Relaxed structures: F-43m TiCoSb(110) on I-42d SiO2(100)

3 cells of TiCoSb(110) on 2 of SiO2(100), with [1-1-2] along [001]; the film is strained by +2.0% and −3.4% in the plane and +0.8% along its normal. The learned potential PET-MAD placed the film on the substrate, for up to three pairs of terminations. DFT then relaxed up to 6 Å on each side of the interface, with the rest of the substrate held and the rest of the film rigid, and the same atoms of each slab alone.

The interface (33 Co, 64 O, 33 Sb, 32 Si and 33 Ti atoms), relaxed in r2SCAN+rVV10:
195
Lattice="0 7.2981 0 -9.7713 0 0 0 0 56" pbc="T T F"
O -5.684 0.757 7.109
O -0.798 0.757 7.109
O -8.704 2.741 7.784
O -3.818 2.741 7.784
Si -5.054 1.635 8.168
Si -0.168 1.635 8.168
Si -7.601 3.279 8.747
Si -2.716 3.279 8.747
O -6.146 2.753 8.897
O -1.26 2.753 8.897
O -9.229 1.015 9.546
O -4.343 1.015 9.546
O -7.909 4.591 9.567
O -3.023 4.591 9.567
O -6.028 6.358 10.224
O -1.142 6.358 10.224
Si -9.73 0.046 10.732
Si -4.845 0.046 10.732
Si -7.282 5.525 10.777
Si -2.396 5.525 10.777
O -8.48 6.47 11.267
O -3.594 6.47 11.267
O -5.414 0.913 11.972
O -0.528 0.913 11.972
O -6.803 4.554 11.965
O -1.917 4.554 11.965
O -8.55 2.737 12.671
O -3.664 2.737 12.671
Si -4.886 1.825 13.198
Si 0 1.825 13.198
Si -7.329 3.649 13.198
Si -2.443 3.649 13.198
O -6.107 2.737 13.725
O -1.221 2.737 13.725
O -9.244 0.912 14.419
O -4.359 0.912 14.419
O -7.856 4.561 14.419
O -2.97 4.561 14.419
O -6.107 6.386 15.114
O -1.221 6.386 15.114
Si -4.886 0 15.641
Si 0 0 15.641
Si -7.329 5.474 15.641
Si -2.443 5.474 15.641
O -8.55 6.386 16.168
O -3.664 6.386 16.168
O -5.413 0.912 16.862
O -0.527 0.912 16.862
O -6.801 4.561 16.862
O -1.916 4.561 16.862
O -8.55 2.737 17.557
O -3.664 2.737 17.557
Si -4.886 1.825 18.084
Si 0 1.825 18.084
Si -7.329 3.649 18.084
Si -2.443 3.649 18.084
O -6.107 2.737 18.611
O -1.221 2.737 18.611
O -9.244 0.912 19.305
O -4.359 0.912 19.305
O -7.856 4.561 19.305
O -2.97 4.561 19.305
O -6.107 6.386 19.999
O -1.221 6.386 19.999
Si -4.886 0 20.527
Si 0 0 20.527
Si -7.329 5.474 20.527
Si -2.443 5.474 20.527
O -3.662 6.383 21.046
O -8.55 6.376 21.054
O -6.742 4.511 21.648
O -2.013 4.474 21.729
O -0.518 0.832 21.822
O -5.276 0.974 21.751
O -8.298 2.394 22.179
Si -7.234 3.467 22.755
Si -9.59 1.767 22.951
O -3.394 2.476 22.959
Si -4.833 1.735 23.113
Si -2.265 3.635 23.093
O -5.903 2.887 23.401
O -0.879 2.878 23.463
O -8.012 4.212 23.922
O -2.69 4.725 24.238
O -4.993 0.73 24.338
O -9.004 0.958 24.253
O -1.353 7.016 24.825
O -6.223 5.849 25.039
Si -7.536 4.924 25.274
Si -2.407 5.883 25.324
Si -9.599 7.246 25.39
O -8.872 5.805 25.515
Si -5.396 7.154 25.661
O -3.739 6.646 25.899
O -7.332 3.817 26.445
O -1.718 5.297 26.649
Co -6.132 0.235 27.839
Sb -2.313 2.457 27.844
Ti -3.844 0.147 27.904
Sb -8.773 0.316 27.852
Ti -7.161 2.661 27.912
Co -9.564 2.664 28.221
Co -3.05 4.888 28.206
Ti -0.694 4.869 28.163
Sb -5.433 5.138 28.168
Sb -5.499 1.419 29.998
Ti -0.58 1.469 30.007
Co -6.271 3.831 30.035
Co -9.517 6.302 29.98
Ti -7.138 6.336 30.007
Co -3.017 1.368 30.07
Ti -3.783 3.771 30.079
Sb -8.7 3.897 30.14
Sb -2.25 6.291 30.101
Sb -8.771 0.211 32.113
Co -6.277 0.2 32.11
Ti -3.853 0.2 32.132
Ti -7.078 2.611 32.138
Sb -2.226 2.614 32.146
Sb -5.499 5.068 32.117
Ti -0.59 5.067 32.141
Co -9.513 2.64 32.155
Co -2.997 5.048 32.161
Sb -5.492 1.417 34.209
Co -2.998 1.41 34.21
Ti -0.584 1.417 34.21
Co -6.255 3.843 34.21
Ti -3.841 3.85 34.21
Sb -8.749 3.85 34.209
Co -9.512 6.276 34.21
Ti -7.098 6.283 34.21
Sb -2.235 6.283 34.209
Sb -8.749 0.201 36.29
Co -6.255 0.194 36.29
Ti -3.841 0.201 36.29
Co -9.512 2.627 36.29
Ti -7.098 2.634 36.29
Sb -2.235 2.634 36.29
Sb -5.492 5.067 36.29
Co -2.998 5.059 36.29
Ti -0.584 5.066 36.29
Sb -5.492 1.417 38.37
Co -2.998 1.41 38.37
Ti -0.584 1.417 38.371
Co -6.255 3.843 38.37
Ti -3.841 3.85 38.371
Sb -8.749 3.85 38.37
Co -9.512 6.276 38.37
Ti -7.098 6.283 38.371
Sb -2.235 6.283 38.37
Sb -8.749 0.201 40.45
Co -6.255 0.194 40.451
Ti -3.841 0.201 40.451
Co -9.512 2.627 40.451
Ti -7.098 2.634 40.451
Sb -2.235 2.634 40.45
Sb -5.492 5.067 40.45
Co -2.998 5.059 40.451
Ti -0.584 5.066 40.451
Sb -5.492 1.417 42.53
Co -2.998 1.41 42.531
Ti -0.584 1.417 42.531
Co -6.255 3.843 42.531
Ti -3.841 3.85 42.531
Sb -8.749 3.85 42.53
Co -9.512 6.276 42.531
Ti -7.098 6.283 42.531
Sb -2.235 6.283 42.53
Sb -8.755 0.195 44.619
Co -6.261 0.185 44.567
Ti -3.846 0.196 44.579
Co -9.519 2.617 44.567
Ti -7.103 2.629 44.579
Sb -2.241 2.628 44.619
Co -3.004 5.05 44.567
Sb -5.498 5.061 44.619
Ti -0.589 5.062 44.579
Sb -5.501 1.419 46.623
Sb -8.758 3.851 46.623
Sb -2.244 6.284 46.623
Co -3.03 1.369 46.669
Ti -0.58 1.409 46.738
Co -6.287 3.802 46.669
Ti -3.837 3.842 46.738
Co -9.544 6.235 46.669
Ti -7.094 6.274 46.738
Co -6.303 0.126 48.564
Ti -3.896 0.139 48.613
Co -9.56 2.559 48.564
Ti -7.153 2.572 48.613
Co -3.046 4.992 48.564
Ti -0.639 5.005 48.613
Sb -8.832 0.117 48.916
Sb -2.317 2.55 48.916
Sb -5.574 4.982 48.916

The strained slab of F-43m TiCoSb(110) alone (33 Co, 33 Sb and 33 Ti atoms), relaxed in r2SCAN+rVV10:
99
Lattice="0 7.2981 0 -9.7713 0 0 0 0 34.56" pbc="T T F"
Sb -8.771 0.104 6.681
Sb -2.257 2.536 6.681
Sb -5.514 4.969 6.681
Ti -3.83 0.126 7.043
Ti -7.087 2.559 7.043
Ti -0.573 4.991 7.043
Co -6.225 0.167 7.082
Co -9.482 2.6 7.083
Co -2.968 5.032 7.082
Co -2.927 1.384 8.944
Ti -0.45 1.453 8.901
Co -6.184 3.817 8.944
Ti -3.707 3.886 8.901
Co -9.441 6.25 8.944
Ti -6.964 6.318 8.901
Sb -5.38 1.458 9.024
Sb -8.637 3.891 9.025
Sb -2.123 6.323 9.024
Sb -8.653 0.209 11.024
Sb -2.139 2.641 11.024
Sb -5.396 5.074 11.024
Co -6.157 0.209 11.063
Ti -3.74 0.205 11.061
Co -9.415 2.642 11.063
Ti -6.997 2.638 11.061
Co -2.9 5.075 11.063
Ti -0.482 5.07 11.061
Sb -5.387 1.432 13.122
Co -2.893 1.425 13.122
Ti -0.48 1.432 13.123
Sb -8.644 3.865 13.122
Co -6.151 3.858 13.122
Ti -3.737 3.865 13.123
Co -9.408 6.29 13.122
Ti -6.994 6.297 13.123
Sb -2.13 6.298 13.122
Sb -8.644 0.216 15.202
Co -6.151 0.209 15.203
Ti -3.737 0.215 15.203
Co -9.408 2.641 15.203
Ti -6.994 2.648 15.203
Sb -2.13 2.649 15.202
Sb -5.387 5.081 15.202
Co -2.893 5.074 15.203
Ti -0.48 5.081 15.203
Sb -5.387 1.432 17.282
Co -2.893 1.425 17.283
Ti -0.48 1.432 17.283
Sb -8.644 3.865 17.282
Co -6.151 3.858 17.283
Ti -3.737 3.865 17.283
Co -9.408 6.29 17.283
Ti -6.994 6.297 17.283
Sb -2.13 6.298 17.282
Sb -8.644 0.216 19.363
Co -6.151 0.209 19.363
Ti -3.737 0.215 19.363
Co -9.408 2.641 19.363
Ti -6.994 2.648 19.363
Sb -2.13 2.649 19.363
Sb -5.387 5.081 19.363
Co -2.893 5.074 19.363
Ti -0.48 5.081 19.363
Sb -5.387 1.432 21.443
Co -2.893 1.425 21.443
Ti -0.48 1.432 21.444
Sb -8.644 3.865 21.443
Co -6.151 3.858 21.443
Ti -3.737 3.865 21.444
Co -9.408 6.29 21.443
Ti -6.994 6.297 21.444
Sb -2.13 6.298 21.443
Sb -8.651 0.21 23.532
Co -6.157 0.199 23.479
Ti -3.741 0.211 23.491
Co -9.414 2.632 23.479
Ti -6.998 2.644 23.491
Sb -2.137 2.643 23.532
Sb -5.394 5.075 23.532
Co -2.9 5.065 23.479
Ti -0.484 5.076 23.491
Sb -5.396 1.433 25.535
Sb -8.653 3.866 25.535
Sb -2.139 6.299 25.535
Co -2.926 1.384 25.582
Ti -0.475 1.424 25.65
Co -6.183 3.817 25.582
Ti -3.732 3.857 25.65
Co -9.44 6.25 25.582
Ti -6.989 6.289 25.65
Co -6.199 0.141 27.476
Ti -3.791 0.154 27.525
Co -9.456 2.574 27.476
Ti -7.048 2.587 27.525
Co -2.942 5.006 27.476
Ti -0.534 5.019 27.525
Sb -8.727 0.132 27.828
Sb -2.213 2.564 27.828
Sb -5.47 4.997 27.828
